Relaxed point defects in GeGa2Te2Si (R3m)

Each is one defect in a periodic cell, named by the atoms that it adds and removes. Nearby atoms may have rearranged, and its site needn't be the most stable one. Unless it was free, the lattice is the bulk crystal's, which may come from another functional.

Ga in place of one Te atom (Ga17Ge8Si8Te15, charge -3), loosely relaxed in r2SCAN+rVV10:
48
Lattice="2.0068 -10.4274 0 -10.0338 -3.4758 0 0 -4.6344 -11.6547" pbc="T T T"
Te -2.005 -5.749 -10.014
Te -8.024 -16.175 -9.926
Te -4.012 -16.199 -9.888
Te -6.019 -12.704 -9.91
Te -2.016 -12.711 -9.924
Te -8.031 -9.242 -9.895
Te -4.012 -9.244 -9.923
Te -0.003 -9.247 -9.918
Ga -8.021 -13.867 -8.594
Ga -4.01 -13.87 -8.614
Ga 0.009 -13.886 -8.643
Ga -6.013 -10.393 -8.593
Ga -2.003 -10.399 -8.603
Ga -8.036 -6.919 -8.614
Ga -3.952 -6.924 -8.623
Ga -0.032 -6.924 -8.621
Si -8.066 -13.875 -6.215
Si -4.025 -13.897 -6.227
Si -6.047 -10.436 -6.207
Si -1.993 -10.409 -6.223
Si -3.966 -6.974 -6.218
Si -0.019 -6.968 -6.236
Si -8.05 -6.946 -6.231
Si -2.006 -3.458 -6.243
Ge -6.045 -15.052 -5.471
Ge -4.005 -11.575 -5.466
Ge -6.016 -8.101 -5.498
Ge -0.014 -4.654 -5.464
Ge -4.008 -4.643 -5.496
Ge -8.062 -11.573 -5.378
Ge -0.008 -11.59 -5.401
Ge -1.981 -8.126 -5.347
Ga -6.027 -8.164 -3.057
Ga -3.984 -4.643 -3.055
Ga -4.019 -11.611 -3.018
Ga -0.004 -4.652 -3.01
Ga -8.054 -4.627 -3.023
Ga -8.486 -11.831 -2.885
Ga -0.032 -11.146 -2.923
Ga -1.55 -8.395 -2.878
Te -6.047 -12.738 -1.823
Te -8.017 -9.309 -1.812
Te -3.982 -9.265 -1.844
Te -6.011 -5.82 -1.825
Te -2.014 -5.848 -1.821
Te -3.989 -2.34 -1.828
Te -0.024 -2.323 -1.831
Ga 0.029 -9.369 -1.177

Ga in place of one Te atom (Ga17Ge8Si8Te15, charge -2, atomic moments summing to 0.4 μB), relaxed in r2SCAN+rVV10:
48
Lattice="2.0068 -10.4274 0 -10.0338 -3.4758 0 0 -4.6344 -11.6547" pbc="T T T"
Te -8.042 -16.176 -9.911
Te -4.027 -16.181 -9.907
Te -6.032 -12.715 -9.873
Te -2.002 -12.716 -9.918
Te -8.028 -9.239 -9.872
Te -4.005 -9.247 -9.9
Te 0.004 -9.248 -9.877
Te -1.995 -5.768 -9.944
Ga -8.03 -13.88 -8.559
Ga -4.003 -13.868 -8.608
Ga 0.005 -13.89 -8.623
Ga -6.003 -10.395 -8.59
Ga -1.996 -10.409 -8.582
Ga -8.038 -6.909 -8.611
Ga -3.999 -6.915 -8.637
Ga -0.009 -6.931 -8.584
Si -8.059 -13.886 -6.173
Si -4.023 -13.891 -6.218
Si -6.027 -10.422 -6.213
Si -1.989 -10.419 -6.191
Si -4.003 -6.955 -6.25
Si -0.009 -6.97 -6.198
Si -8.047 -6.942 -6.223
Si -2.009 -3.462 -6.231
Ge -6.034 -15.054 -5.456
Ge -4.005 -11.573 -5.457
Ge -6.021 -8.097 -5.496
Ge -4.013 -4.64 -5.501
Ge -0.012 -4.648 -5.465
Ge -8.019 -11.571 -5.391
Ge -0.003 -11.603 -5.375
Ge -2.021 -8.109 -5.399
Ga -6.037 -8.148 -3.061
Ga -4.006 -4.643 -3.065
Ga -4.007 -11.603 -3.013
Ga 0 -4.679 -3.02
Ga -8.048 -4.644 -3.012
Ga -8.194 -11.7 -2.915
Ga -0.014 -11.433 -2.885
Ga -1.834 -8.237 -2.925
Te -5.997 -12.761 -1.771
Te -8.006 -9.289 -1.779
Te -4.037 -9.273 -1.793
Ga 0.014 -9.3 -1.816
Te -6.002 -5.825 -1.808
Te -2.033 -5.805 -1.791
Te -4.018 -2.372 -1.773
Te 0.011 -2.376 -1.774

Ge in place of one Ga atom (Ga15Ge9Si8Te16, charge -1), relaxed in r2SCAN+rVV10:
48
Lattice="2.0068 -10.4274 0 -10.0338 -3.4758 0 0 -4.6344 -11.6547" pbc="T T T"
Te -8.021 -16.201 -9.895
Te -4.016 -16.197 -9.899
Te -6.027 -12.72 -9.895
Te -2.029 -12.7 -9.949
Te -8.022 -9.257 -9.88
Te -4.023 -9.24 -9.878
Te -0.001 -9.249 -9.89
Te -2.001 -5.782 -9.894
Ga -8.022 -13.888 -8.601
Ga -4.004 -13.874 -8.618
Ga -0.032 -13.861 -8.648
Ga -6.01 -10.417 -8.587
Ga -2 -10.411 -8.606
Ga -8.021 -6.939 -8.601
Ga -4.012 -6.92 -8.598
Ga 0.007 -6.935 -8.594
Si -2.012 -3.477 -6.261
Si -8.029 -13.91 -6.21
Si -4.011 -13.91 -6.221
Si -6.019 -10.433 -6.198
Si -2.005 -10.43 -6.21
Si -7.998 -6.964 -6.219
Si -4.014 -6.955 -6.21
Si 0.016 -6.974 -6.211
Ge -6.016 -15.077 -5.473
Ge -4.005 -11.601 -5.45
Ge -2 -8.112 -5.455
Ge 0.045 -4.664 -5.498
Ge -8.015 -11.607 -5.43
Ge 0.004 -11.599 -5.44
Ge -6.002 -8.121 -5.428
Ge -4.004 -4.643 -5.445
Ge -1.218 -3.994 -3.476
Ga -4.029 -11.625 -3.007
Ga -0.01 -11.579 -2.972
Ga -8.031 -11.511 -2.982
Ga -6.101 -8.177 -2.984
Ga -2.008 -8.123 -3.012
Ga -8.032 -4.676 -3.036
Ga -4.009 -4.65 -2.97
Te -6.035 -12.792 -1.756
Te -8.088 -9.251 -1.776
Te -4.011 -9.3 -1.765
Te 0.007 -9.247 -1.733
Te -2.012 -5.871 -1.657
Te -6.047 -5.835 -1.743
Te -4.032 -2.32 -1.687
Te 0.026 -2.334 -1.722

Ge in place of one Ga atom (Ga15Ge9Si8Te16, charge -3), loosely relaxed in r2SCAN+rVV10:
48
Lattice="2.0068 -10.4274 0 -10.0338 -3.4758 0 0 -4.6344 -11.6547" pbc="T T T"
Te -3.967 -16.174 -9.976
Te -6.018 -12.691 -9.966
Te -8.021 -16.171 -9.897
Te -2.001 -12.696 -9.854
Te -8.041 -9.262 -9.94
Te -0.032 -9.238 -9.921
Te -1.997 -5.757 -9.888
Te -4.048 -9.197 -9.815
Ga -7.972 -6.921 -8.69
Ga -4.033 -13.884 -8.632
Ga -0.017 -13.859 -8.59
Ga -8.017 -13.833 -8.632
Ga -6.048 -10.411 -8.602
Ga -2.008 -10.365 -8.557
Ga 0.004 -6.933 -8.593
Ga -4.012 -6.862 -8.549
Si -3.993 -13.909 -6.26
Si -7.97 -6.911 -6.32
Si -8.03 -13.853 -6.235
Si -6.031 -10.4 -6.213
Si -2.001 -10.346 -6.152
Si -4.019 -6.888 -6.171
Si 0.007 -6.88 -6.208
Si -2.003 -3.45 -6.245
Ge -6.019 -15.045 -5.523
Ge -4.011 -11.595 -5.507
Ge 0.01 -11.565 -5.462
Ge 0.069 -4.531 -5.542
Ge -8.034 -11.545 -5.417
Ge -6.012 -8.084 -5.429
Ge -3.997 -4.585 -5.387
Ge -1.997 -8.004 -5.346
Ge -0.495 -4.925 -3.16
Ga -4.045 -11.768 -3.079
Ga -8.039 -4.877 -3.1
Ga -3.055 -4.536 -3.08
Ga 0.014 -11.582 -3.013
Ga -7.999 -11.516 -2.956
Ga -6.049 -8.12 -2.959
Ga -2.04 -8.007 -2.833
Te -5.945 -5.76 -1.908
Te -0.049 -2.537 -1.885
Te -6.054 -12.94 -1.84
Te -4.035 -9.473 -1.838
Te -3.981 -2.336 -1.784
Te 0.048 -9.261 -1.733
Te -7.934 -9.294 -1.62
Te -2.64 -6.222 -1.032

Ge in place of one Ga atom (Ga15Ge9Si8Te16, charge -5), loosely relaxed in r2SCAN+rVV10:
48
Lattice="2.0068 -10.4274 0 -10.0338 -3.4758 0 0 -4.6344 -11.6547" pbc="T T T"
Te -1.979 -12.672 -10.109
Te -3.991 -16.146 -9.956
Te -8.006 -16.234 -9.922
Te -6.017 -12.696 -9.872
Te -4.063 -9.2 -9.95
Te 0.045 -9.247 -9.934
Te -7.944 -9.242 -9.776
Te -2.051 -5.802 -9.792
Ga -3.923 -13.804 -8.657
Ga -2.012 -10.4 -8.712
Ga -8.025 -13.925 -8.576
Ga -0.055 -13.828 -8.638
Ga 0.029 -6.95 -8.558
Ga -7.97 -6.879 -8.572
Ga -5.945 -10.402 -8.509
Ga -4.085 -6.922 -8.546
Si -4.024 -13.884 -6.285
Si -2.001 -10.425 -6.345
Si -2.033 -3.448 -6.28
Si -8.037 -13.958 -6.2
Si -4.083 -6.955 -6.177
Si 0 -6.954 -6.185
Si -8.064 -6.92 -6.216
Si -5.996 -10.447 -6.14
Ge -3.94 -11.597 -5.501
Ge -2.036 -8.134 -5.537
Ge -4.035 -4.61 -5.478
Ge -0.028 -4.605 -5.488
Ge -5.996 -15.056 -5.373
Ge -8.025 -11.632 -5.437
Ge -0.048 -11.589 -5.421
Ge -6.076 -8.113 -5.397
Ga -3.953 -11.693 -3.071
Ga -1.965 -8.155 -3.097
Ge -0.019 -3.695 -3.119
Ga 0.391 -12.129 -2.993
Ga -7.972 -11.658 -2.975
Ga -6.14 -8.221 -2.95
Ga -8.431 -5.179 -2.957
Ga -4.043 -4.747 -3.018
Te -5.92 -12.909 -1.882
Te -3.986 -9.352 -1.862
Te -0.002 -9.438 -1.94
Te -1.968 -5.854 -1.915
Te -8.118 -9.374 -1.755
Te -6.08 -5.887 -1.755
Te -3.953 -2.412 -1.778
Te 0.015 -1.617 -0.736

Ge in place of one Ga atom (Ga15Ge9Si8Te16, charge -2, atomic moments summing to 0.5 μB), loosely relaxed in r2SCAN+rVV10:
48
Lattice="2.0068 -10.4274 0 -10.0338 -3.4758 0 0 -4.6344 -11.6547" pbc="T T T"
Te -3.954 -16.186 -9.959
Te -8.006 -16.175 -9.917
Te -5.997 -12.711 -9.93
Te -8.016 -9.261 -9.9
Te -0.001 -9.233 -9.898
Te -1.972 -5.762 -9.887
Te -1.987 -12.715 -9.83
Te -4.018 -9.218 -9.834
Ga -7.969 -6.908 -8.676
Ga -8.002 -13.857 -8.624
Ga -4.006 -13.905 -8.607
Ga 0.027 -13.865 -8.597
Ga -6.013 -10.417 -8.594
Ga -1.985 -10.377 -8.567
Ga -3.984 -6.888 -8.578
Ga 0.02 -6.929 -8.577
Si -7.953 -6.926 -6.305
Si -8.011 -13.895 -6.233
Si -3.965 -13.922 -6.225
Si -6.007 -10.425 -6.206
Si -1.98 -10.38 -6.169
Si -3.989 -6.928 -6.197
Si 0.024 -6.909 -6.194
Si -1.959 -3.475 -6.236
Ge -5.994 -15.061 -5.504
Ge -3.985 -11.604 -5.489
Ge 0.025 -11.594 -5.457
Ge -5.99 -8.102 -5.456
Ge 0.111 -4.574 -5.509
Ge -8.015 -11.587 -5.45
Ge -1.983 -8.051 -5.374
Ge -3.949 -4.627 -5.42
Ga -4.053 -11.728 -3.06
Ga -8.014 -4.759 -3.078
Ge -0.607 -4.666 -3.132
Ga 0 -11.576 -3.012
Ga -8.059 -11.541 -3.005
Ga -6.107 -8.102 -3.004
Ga -3.354 -4.611 -3.016
Ga -2.102 -8.077 -2.888
Te -5.951 -5.758 -1.882
Te -6.074 -12.849 -1.807
Te -4.106 -9.436 -1.814
Te -8.162 -9.222 -1.815
Te -0.008 -2.385 -1.821
Te -3.989 -2.33 -1.754
Te -0.009 -9.268 -1.749
Te -2.478 -6.22 -1.11

Ge in place of one Ga atom (Ga15Ge9Si8Te16, charge -4, atomic moments summing to 0.5 μB), loosely relaxed in r2SCAN+rVV10:
48
Lattice="2.0068 -10.4274 0 -10.0338 -3.4758 0 0 -4.6344 -11.6547" pbc="T T T"
Te -4 -16.156 -9.955
Te -2.025 -12.682 -10.022
Te -8.024 -16.232 -9.938
Te -6.026 -12.714 -9.867
Te 0.025 -9.271 -9.949
Te -4.046 -9.228 -9.907
Te -7.952 -9.248 -9.809
Te -2.061 -5.8 -9.812
Ga -8.033 -13.931 -8.586
Ga -3.974 -13.85 -8.613
Ga -0.055 -13.839 -8.642
Ga -1.992 -10.402 -8.649
Ga 0.023 -6.967 -8.608
Ga -7.988 -6.885 -8.605
Ga -4.087 -6.932 -8.561
Ga -5.972 -10.417 -8.519
Si -1.97 -10.43 -6.269
Si -2.024 -3.463 -6.279
Si -8.025 -13.945 -6.204
Si -4.033 -13.9 -6.226
Si -4.066 -6.956 -6.191
Si 0.009 -6.986 -6.236
Si -8.052 -6.942 -6.242
Si -5.997 -10.447 -6.146
Ge -0.014 -4.654 -5.56
Ge -3.942 -11.592 -5.481
Ge -2.022 -8.121 -5.512
Ge -4.023 -4.622 -5.466
Ge -6.027 -15.086 -5.368
Ge -8.021 -11.628 -5.431
Ge 0.005 -11.608 -5.396
Ge -6.06 -8.113 -5.411
Ge -0.014 -3.795 -3.221
Ga -3.958 -11.608 -3.055
Ga -1.941 -8.065 -3.074
Ga -7.994 -11.643 -2.969
Ga -6.11 -8.202 -2.964
Ga -4.051 -4.704 -3.007
Ga -1.669 -1.785 -2.969
Ga -8.37 -5.25 -2.944
Te -5.909 -12.847 -1.901
Te -0.027 -9.393 -1.931
Te -1.952 -5.758 -1.879
Te -8.132 -9.314 -1.796
Te -3.961 -9.277 -1.838
Te -3.989 -2.383 -1.754
Te -6.051 -5.884 -1.729
Te 0.011 -1.609 -0.852

Ge in place of one Si atom (Ga16Ge9Si7Te16, charge -2), relaxed in r2SCAN+rVV10:
48
Lattice="2.0068 -10.4274 0 -10.0338 -3.4758 0 0 -4.6344 -11.6547" pbc="T T T"
Te -8.007 -16.176 -9.92
Te -3.998 -16.183 -9.899
Te -6.008 -12.696 -9.909
Te -1.973 -12.735 -9.896
Te 0.004 -9.253 -9.892
Te -8.026 -9.235 -9.858
Te -4.025 -9.234 -9.904
Te -2.001 -5.74 -9.875
Ga -7.994 -13.907 -8.644
Ga -3.976 -13.847 -8.641
Ga -6.003 -10.402 -8.6
Ga -2.012 -10.443 -8.65
Ga -8.037 -6.878 -8.638
Ga -3.966 -6.908 -8.638
Ga -0.034 -6.928 -8.632
Ga 0.052 -13.839 -8.094
Si -2.023 -10.399 -6.252
Si -8.004 -6.963 -6.251
Si -8.02 -13.896 -6.247
Si -4.056 -13.908 -6.246
Si -6.022 -10.432 -6.203
Si -4.027 -6.969 -6.246
Si 0.017 -6.978 -6.243
Ge -6.041 -15.08 -5.465
Ge -8.016 -11.607 -5.466
Ge -4.004 -11.597 -5.47
Ge -0.005 -11.497 -5.475
Ge -6.012 -8.122 -5.464
Ge -2.011 -8.098 -5.463
Ge -4.11 -4.69 -5.471
Ge 0.09 -4.695 -5.484
Ge -2.013 -3.489 -4.962
Ga -8.061 -11.6 -3.011
Ga -4.015 -11.626 -3.027
Ga -0.02 -11.584 -3.01
Ga -6.053 -8.131 -3.01
Ga -1.996 -8.125 -3.012
Ga -8.036 -4.681 -3.017
Ga -4.046 -4.66 -3.009
Ga -0.012 -4.671 -3.015
Te -6.032 -12.779 -1.758
Te -4.01 -9.298 -1.76
Te -7.994 -9.32 -1.679
Te -0.003 -9.241 -1.668
Te -6.07 -5.849 -1.675
Te -2.031 -5.836 -1.696
Te -4.037 -2.328 -1.698
Te 0.001 -2.33 -1.712

Ge in place of one Te atom (Ga16Ge9Si8Te15, charge -2), relaxed in r2SCAN+rVV10:
48
Lattice="2.0068 -10.4274 0 -10.0338 -3.4758 0 0 -4.6344 -11.6547" pbc="T T T"
Te -8.028 -16.183 -9.92
Te -4.004 -16.198 -9.892
Te -6.022 -12.711 -9.904
Te -2.014 -12.711 -9.92
Te -4.021 -9.254 -9.912
Te -8.034 -9.245 -9.894
Te 0.004 -9.247 -9.906
Te -2.002 -5.762 -9.949
Ga -8.019 -13.879 -8.597
Ga -4.007 -13.871 -8.616
Ga 0.007 -13.878 -8.634
Ga -6.019 -10.403 -8.598
Ga -2.001 -10.403 -8.607
Ga -8.03 -6.92 -8.621
Ga -3.973 -6.934 -8.621
Ga -0.017 -6.93 -8.61
Si -8.056 -13.89 -6.215
Si -4.02 -13.9 -6.229
Si -6.035 -10.433 -6.211
Si -1.992 -10.42 -6.224
Si -3.987 -6.963 -6.226
Si -0.011 -6.969 -6.225
Si -8.042 -6.948 -6.236
Si -2.005 -3.462 -6.238
Ge -6.034 -15.058 -5.475
Ge -4.003 -11.58 -5.472
Ge -6.017 -8.104 -5.495
Ge -0.007 -4.651 -5.474
Ge -4.007 -4.64 -5.492
Ge -8.039 -11.583 -5.407
Ge -0.004 -11.596 -5.406
Ge -1.998 -8.123 -5.396
Ga -6.025 -8.157 -3.059
Ga -3.986 -4.648 -3.054
Ga -4.028 -11.61 -3.03
Ga -8.04 -4.646 -3.031
Ga -0.01 -4.638 -3.029
Ga -8.314 -11.751 -2.942
Ga -0.018 -11.301 -2.944
Ga -1.716 -8.301 -2.941
Te -6.039 -12.757 -1.803
Te -8.027 -9.297 -1.808
Te -3.99 -9.275 -1.82
Te -6.004 -5.824 -1.809
Te -2.004 -5.842 -1.808
Te -4.004 -2.34 -1.809
Te -0.008 -2.324 -1.801
Ge 0.018 -9.312 -1.541

Ge in place of one Te atom (Ga16Ge9Si8Te15, charge -1, atomic moments summing to 0.5 μB), relaxed in r2SCAN+rVV10:
48
Lattice="2.0068 -10.4274 0 -10.0338 -3.4758 0 0 -4.6344 -11.6547" pbc="T T T"
Te -8.038 -16.183 -9.908
Te -4.021 -16.186 -9.907
Te -6.029 -12.718 -9.89
Te -1.993 -12.718 -9.92
Te -4.018 -9.251 -9.887
Te -8.025 -9.244 -9.89
Te -0.002 -9.24 -9.892
Te -1.996 -5.753 -9.903
Ga -8.03 -13.875 -8.591
Ga -4.001 -13.868 -8.622
Ga 0.009 -13.869 -8.604
Ga -6.017 -10.408 -8.594
Ga -1.996 -10.41 -8.605
Ga -8.028 -6.923 -8.62
Ga -4.006 -6.92 -8.627
Ga 0.004 -6.927 -8.598
Si -8.045 -13.895 -6.199
Si -4.018 -13.896 -6.23
Si -6.029 -10.426 -6.208
Si -2 -10.425 -6.211
Si -4.009 -6.951 -6.24
Si -0.005 -6.961 -6.211
Si -8.036 -6.945 -6.231
Si -2.007 -3.463 -6.209
Ge -6.025 -15.059 -5.467
Ge -4.009 -11.583 -5.465
Ge -6.019 -8.103 -5.488
Ge -4.015 -4.638 -5.487
Ge -0.001 -4.643 -5.467
Ge -8.028 -11.585 -5.423
Ge -0.002 -11.586 -5.412
Ge -2.014 -8.114 -5.442
Ga -6.027 -8.14 -3.055
Ga -4.006 -4.66 -3.052
Ga -8.139 -11.663 -2.953
Ga -4.019 -11.608 -3.023
Ga -1.886 -8.208 -2.975
Ga -8.036 -4.655 -3.024
Ga 0.002 -4.666 -3.025
Ga -0.014 -11.5 -2.931
Ge 0.01 -9.3 -1.953
Te -6.009 -12.771 -1.765
Te -8.009 -9.283 -1.768
Te -4.022 -9.283 -1.785
Te -6.006 -5.825 -1.783
Te -2.012 -5.816 -1.781
Te -4.024 -2.368 -1.766
Te 0.014 -2.361 -1.763

Si in place of one Ga atom (Ga15Ge8Si9Te16, charge -1), loosely relaxed in r2SCAN+rVV10:
48
Lattice="2.0068 -10.4274 0 -10.0338 -3.4758 0 0 -4.6344 -11.6547" pbc="T T T"
Te -8.031 -16.181 -9.872
Te -4.03 -16.192 -9.872
Te -6.02 -12.711 -9.879
Te -2.009 -12.715 -9.861
Te -0.003 -9.263 -9.922
Te -8.022 -9.228 -9.905
Te -4.011 -9.239 -9.888
Te -1.998 -5.751 -9.919
Ga -8.031 -13.861 -8.591
Ga -4.015 -13.877 -8.587
Ga 0.017 -13.885 -8.583
Ga -6.022 -10.387 -8.601
Ga -1.992 -10.39 -8.591
Ga -8.038 -6.934 -8.578
Ga -3.993 -6.909 -8.616
Ga 0.003 -6.943 -8.636
Si -8.025 -13.892 -6.202
Si -4.016 -13.887 -6.201
Si -6.022 -10.42 -6.212
Si -2.007 -10.41 -6.201
Si -8.03 -6.921 -6.183
Si -4.009 -6.942 -6.224
Si -0.001 -6.934 -6.243
Si -2.004 -3.444 -6.186
Ge -8.03 -11.574 -5.455
Ge -4.008 -11.574 -5.451
Ge -6.016 -8.099 -5.467
Ge -1.997 -8.094 -5.452
Ge -4.006 -4.627 -5.468
Ge -6.01 -15.039 -5.423
Ge -0.001 -11.556 -5.416
Ge 0.002 -4.607 -5.419
Si -0.035 -5.996 -3.432
Ga -8.101 -11.563 -2.995
Ga -4.054 -11.596 -3.012
Ga 0.068 -11.626 -2.97
Ga -6.028 -8.108 -3.033
Ga -1.952 -8.1 -2.99
Ga -8.092 -4.657 -2.977
Ga -4.006 -4.614 -3.033
Te -5.988 -5.796 -1.76
Te 0.018 -2.401 -1.804
Te -4.021 -2.307 -1.754
Te -6.033 -12.754 -1.741
Te -4.043 -9.294 -1.743
Te -0.004 -9.312 -1.663
Te -8.075 -9.196 -1.744
Te -2.011 -5.753 -1.713

Si in place of one Ga atom (Ga15Ge8Si9Te16, charge -3), loosely relaxed in r2SCAN+rVV10:
48
Lattice="2.0068 -10.4274 0 -10.0338 -3.4758 0 0 -4.6344 -11.6547" pbc="T T T"
Te -3.977 -16.17 -9.969
Te -6.019 -12.704 -9.951
Te -8.019 -16.173 -9.892
Te -2.007 -12.699 -9.851
Te -8.042 -9.267 -9.947
Te -0.029 -9.236 -9.918
Te -2.004 -5.767 -9.898
Te -4.059 -9.198 -9.813
Ga -7.974 -6.932 -8.681
Ga -4.03 -13.888 -8.611
Ga -0.018 -13.868 -8.596
Ga -8.023 -13.838 -8.624
Ga -6.057 -10.417 -8.598
Ga -2.011 -10.361 -8.558
Ga -4.019 -6.866 -8.551
Ga 0.004 -6.931 -8.595
Si -7.97 -6.915 -6.308
Si -8.033 -13.864 -6.229
Si -3.988 -13.911 -6.235
Si -6.035 -10.404 -6.208
Si -2.008 -10.346 -6.153
Si -4.02 -6.899 -6.175
Si 0.006 -6.882 -6.208
Si -2.011 -3.457 -6.245
Ge -6.018 -15.048 -5.511
Ge -4.015 -11.595 -5.496
Ge 0.001 -11.569 -5.464
Ge 0.064 -4.537 -5.525
Ge -8.038 -11.554 -5.419
Ge -6.011 -8.089 -5.419
Ge -3.994 -4.606 -5.376
Ge -1.995 -8.002 -5.348
Si -0.496 -4.93 -3.226
Ga -4.045 -11.75 -3.065
Ga -8.035 -4.871 -3.087
Ga -2.983 -4.53 -3.101
Ga 0.003 -11.583 -3.016
Ga -8.002 -11.526 -2.962
Ga -6.032 -8.114 -2.947
Ga -1.966 -7.904 -2.84
Te -5.963 -5.762 -1.881
Te -0.064 -2.611 -1.946
Te -6.06 -12.926 -1.824
Te -4.003 -9.448 -1.85
Te -3.98 -2.352 -1.797
Te -7.998 -9.266 -1.691
Te 0.058 -9.266 -1.723
Te -2.638 -6.171 -1.016

Si in place of one Ga atom (Ga15Ge8Si9Te16, charge -2, atomic moments summing to 0.5 μB), loosely relaxed in r2SCAN+rVV10:
48
Lattice="2.0068 -10.4274 0 -10.0338 -3.4758 0 0 -4.6344 -11.6547" pbc="T T T"
Te -8.006 -16.174 -9.916
Te -3.965 -16.192 -9.936
Te -6.005 -12.72 -9.918
Te -8.03 -9.267 -9.902
Te -0.008 -9.223 -9.873
Te -1.983 -5.769 -9.885
Te -1.998 -12.713 -9.839
Te -4.033 -9.221 -9.844
Ga -7.981 -6.922 -8.664
Ga -8.008 -13.863 -8.611
Ga -4.008 -13.904 -8.591
Ga 0.02 -13.863 -8.607
Ga -6.022 -10.419 -8.595
Ga -2.003 -10.377 -8.568
Ga -3.991 -6.903 -8.569
Ga 0.009 -6.916 -8.561
Si -7.959 -6.929 -6.287
Si -8.021 -13.904 -6.224
Si -3.971 -13.927 -6.208
Si -6.018 -10.43 -6.205
Si -2 -10.381 -6.171
Si -4.002 -6.935 -6.189
Si 0.01 -6.91 -6.173
Si -1.986 -3.474 -6.245
Ge -6.002 -15.063 -5.489
Ge -4 -11.608 -5.48
Ge 0.005 -11.593 -5.464
Ge 0.084 -4.563 -5.504
Ge -8.025 -11.594 -5.449
Ge -5.997 -8.112 -5.443
Ge -1.997 -8.058 -5.364
Ge -3.96 -4.641 -5.404
Si -0.51 -4.608 -3.184
Ga -4.05 -11.739 -3.051
Ga -7.982 -4.777 -3.063
Ga -3.04 -4.512 -3.113
Ga -8.065 -11.553 -3.009
Ga -0.021 -11.566 -3.021
Ga -6.11 -8.087 -2.989
Ga -2.106 -8.072 -2.879
Te -8.211 -9.208 -1.864
Te -5.954 -5.772 -1.852
Te -0.024 -2.429 -1.87
Te -6.083 -12.854 -1.799
Te -4.111 -9.44 -1.808
Te -3.982 -2.363 -1.777
Te -0.007 -9.271 -1.74
Te -2.448 -6.178 -1.148

Si in place of one Te atom (Ga16Ge8Si9Te15, charge -2), relaxed in r2SCAN+rVV10:
48
Lattice="2.0068 -10.4274 0 -10.0338 -3.4758 0 0 -4.6344 -11.6547" pbc="T T T"
Te -8.029 -16.178 -9.914
Te -4.011 -16.196 -9.879
Te -6.025 -12.714 -9.892
Te -2.009 -12.712 -9.915
Te -8.032 -9.245 -9.886
Te -4.015 -9.242 -9.895
Te -0.008 -9.241 -9.897
Te -2.002 -5.768 -9.942
Ga -8.028 -13.876 -8.591
Ga -4.002 -13.867 -8.607
Ga 0.008 -13.88 -8.63
Ga -6.016 -10.401 -8.59
Ga -2.003 -10.408 -8.595
Ga -8.035 -6.92 -8.61
Ga -3.975 -6.924 -8.603
Ga -0.016 -6.926 -8.597
Si -8.056 -13.889 -6.207
Si -4.021 -13.898 -6.218
Si -6.038 -10.433 -6.204
Si -1.997 -10.422 -6.21
Si -3.987 -6.965 -6.21
Si -0.013 -6.966 -6.211
Si -8.044 -6.947 -6.223
Si -2.008 -3.459 -6.232
Ge -6.035 -15.057 -5.463
Ge -4.009 -11.58 -5.458
Ge -6.019 -8.105 -5.487
Ge -4.007 -4.641 -5.483
Ge -0.011 -4.645 -5.463
Ge -8.041 -11.582 -5.398
Ge -0.004 -11.594 -5.398
Ge -1.998 -8.125 -5.381
Ga -6.024 -8.158 -3.051
Ga -4.031 -11.612 -3.016
Ga -8.043 -4.644 -3.019
Ga -3.983 -4.649 -3.044
Ga -0.01 -4.636 -3.017
Ga -8.326 -11.754 -2.936
Ga -0.017 -11.286 -2.937
Ga -1.711 -8.305 -2.93
Te -6.051 -12.751 -1.794
Te -8.027 -9.303 -1.796
Te -3.987 -9.276 -1.81
Te -6.005 -5.824 -1.798
Te -2 -5.845 -1.794
Te -3.997 -2.336 -1.798
Te -0.016 -2.319 -1.789
Si 0.015 -9.308 -1.614

Si in place of one Te atom (Ga16Ge8Si9Te15, charge -1, atomic moments summing to 0.4 μB), relaxed in r2SCAN+rVV10:
48
Lattice="2.0068 -10.4274 0 -10.0338 -3.4758 0 0 -4.6344 -11.6547" pbc="T T T"
Te -8.042 -16.189 -9.897
Te -4.022 -16.187 -9.894
Te -6.029 -12.715 -9.878
Te -1.993 -12.72 -9.91
Te -8.028 -9.244 -9.882
Te -4.018 -9.246 -9.88
Te -0.004 -9.243 -9.885
Te -2.001 -5.756 -9.89
Ga -8.031 -13.879 -8.585
Ga -4.002 -13.868 -8.61
Ga 0.006 -13.874 -8.592
Ga -6.016 -10.403 -8.586
Ga -1.999 -10.411 -8.596
Ga -8.03 -6.924 -8.609
Ga -4.011 -6.92 -8.611
Ga 0.002 -6.93 -8.59
Si -8.045 -13.896 -6.193
Si -4.018 -13.897 -6.218
Si -6.028 -10.427 -6.2
Si -2 -10.425 -6.203
Si -4.011 -6.952 -6.225
Si -0.004 -6.963 -6.203
Si -8.036 -6.945 -6.218
Si -2.01 -3.464 -6.199
Ge -6.026 -15.059 -5.457
Ge -4.009 -11.583 -5.453
Ge -6.02 -8.105 -5.473
Ge -4.016 -4.639 -5.47
Ge -0.002 -4.644 -5.459
Ge -8.024 -11.586 -5.414
Ge -0.002 -11.588 -5.403
Ge -2.014 -8.113 -5.43
Ga -8.153 -11.667 -2.951
Ga -4.021 -11.605 -3.011
Ga -1.881 -8.204 -2.968
Ga -6.027 -8.138 -3.039
Ga -8.038 -4.656 -3.014
Ga -4.001 -4.656 -3.034
Ga -0.003 -4.654 -3.016
Ga -0.016 -11.473 -2.929
Si 0.005 -9.29 -2.027
Te -6.021 -12.767 -1.76
Te -8.018 -9.287 -1.761
Te -4.014 -9.278 -1.773
Te -6.006 -5.822 -1.767
Te -2.007 -5.819 -1.766
Te -4.017 -2.355 -1.755
Te 0.001 -2.348 -1.755
